Relaxed structures: PtTa2Se6

Sheets with different numbers of layers were taken from layered PtTa2Se6, stacked as in the bulk. Each sheet stands free in vacuum, and its atoms and in-plane lattice relaxed.

PtTa2Se6 (C2/m), relaxed in r2SCAN+D3(BJ):
{"group": "C2/m", "cell": {"a": 12.582, "b": 3.383, "c": 10.465, "beta": 116.49}, "sites": [["Pt", "2a", 0, 0, 0], ["Se", "4i", 0.0073, 0, 0.2386], ["Se", "4i", 0.1601, 0.5, 0.5404], ["Se", "4i", 0.2174, 0, 0.1259], ["Ta", "4i", 0.18, 0.5, 0.2903]]}

A sheet of PtTa2Se6 (C2/m), 1 layer, relaxed in r2SCAN+D3(BJ):
9
Lattice="9.6291 -0.0138 0 -0.5906 3.3342 0 0 0 16.9236" pbc="T T F"
Se 1.482 0.263 6.522
Se 4.526 0.802 7.098
Se 7.042 2.967 7.082
Ta 2.479 2.158 8.012
Pt 0 0 8.462
Ta 6.56 1.162 8.911
Se 1.996 0.354 9.841
Se 4.512 2.519 9.825
Se 7.556 3.058 10.401

A sheet of PtTa2Se6 (C2/m), 1 layer, relaxed in rVV10:
9
Lattice="9.7723 -0.0066 0 -0.5968 3.3695 0 0 0 16.9236" pbc="T T F"
Se 1.506 0.267 6.477
Se 4.594 0.814 7.068
Se 7.141 3.002 7.053
Ta 2.509 2.182 8.004
Pt 0 0 8.462
Ta 6.666 1.181 8.92
Se 2.035 0.36 9.871
Se 4.581 2.549 9.855
Se 7.669 3.096 10.447

A sheet of PtTa2Se6 (C2/m), 1 layer, relaxed in r2SCAN+rVV10:
9
Lattice="9.6216 -0.0139 0 -0.5902 3.3319 0 0 0 16.9236" pbc="T T F"
Se 1.48 0.262 6.522
Se 4.523 0.801 7.1
Se 7.037 2.965 7.081
Ta 2.475 2.157 8.013
Pt 0 0 8.462
Ta 6.556 1.161 8.911
Se 1.994 0.353 9.842
Se 4.509 2.517 9.824
Se 7.551 3.056 10.402

A sheet of PtTa2Se6 (C2/m), 2 layers, relaxed in r2SCAN+D3(BJ):
18
Lattice="9.6418 -0.0107 0 -0.5903 3.3325 0 0 0 23.1903" pbc="T T F"
Se 1.486 0.263 6.552
Se 4.533 0.803 7.116
Se 7.066 2.97 7.096
Ta 2.488 2.159 8.035
Pt 0.004 0.001 8.491
Ta 6.566 1.163 8.917
Se 4.524 2.52 9.844
Se 2.007 0.355 9.864
Se 7.552 3.056 10.408
Se 0.19 1.752 12.782
Se 6.325 1.12 13.327
Se 3.217 2.288 13.346
Ta 1.765 0.313 14.273
Pt 8.328 1.475 14.699
Ta 5.253 2.649 15.155
Se 3.798 0.673 16.075
Se 0.675 1.838 16.094
Se 6.846 1.213 16.638

A sheet of PtTa2Se6 (C2/m), 2 layers, relaxed in rVV10:
18
Lattice="9.7935 -0.0034 0 -0.597 3.3705 0 0 0 23.1903" pbc="T T F"
Se 1.509 0.267 6.477
Se 7.168 3.008 7.035
Se 4.603 0.815 7.056
Ta 2.519 2.184 7.997
Pt 0.001 0 8.46
Ta 6.675 1.182 8.894
Se 4.594 2.552 9.848
Se 2.044 0.362 9.864
Se 7.667 3.096 10.424
Se 0.2 1.774 12.766
Se 6.42 1.137 13.327
Se 3.273 2.318 13.342
Ta 1.789 0.317 14.296
Pt 8.463 1.499 14.73
Ta 5.348 2.685 15.193
Se 3.861 0.684 16.134
Se 0.698 1.862 16.156
Se 6.954 1.232 16.714

A sheet of PtTa2Se6 (C2/m), 2 layers, relaxed in r2SCAN+rVV10:
18
Lattice="9.6383 -0.0111 0 -0.5902 3.3322 0 0 0 23.1903" pbc="T T F"
Se 1.486 0.263 6.54
Se 4.533 0.803 7.105
Se 7.065 2.97 7.083
Ta 2.487 2.159 8.025
Pt 0.006 0.001 8.479
Ta 6.568 1.163 8.905
Se 4.524 2.52 9.832
Se 2.007 0.356 9.856
Se 7.552 3.056 10.399
Se 0.187 1.751 12.791
Se 6.321 1.12 13.335
Se 3.214 2.288 13.358
Ta 1.76 0.312 14.285
Pt 8.323 1.474 14.711
Ta 5.251 2.649 15.166
Se 3.796 0.672 16.085
Se 0.673 1.838 16.107
Se 6.842 1.212 16.65
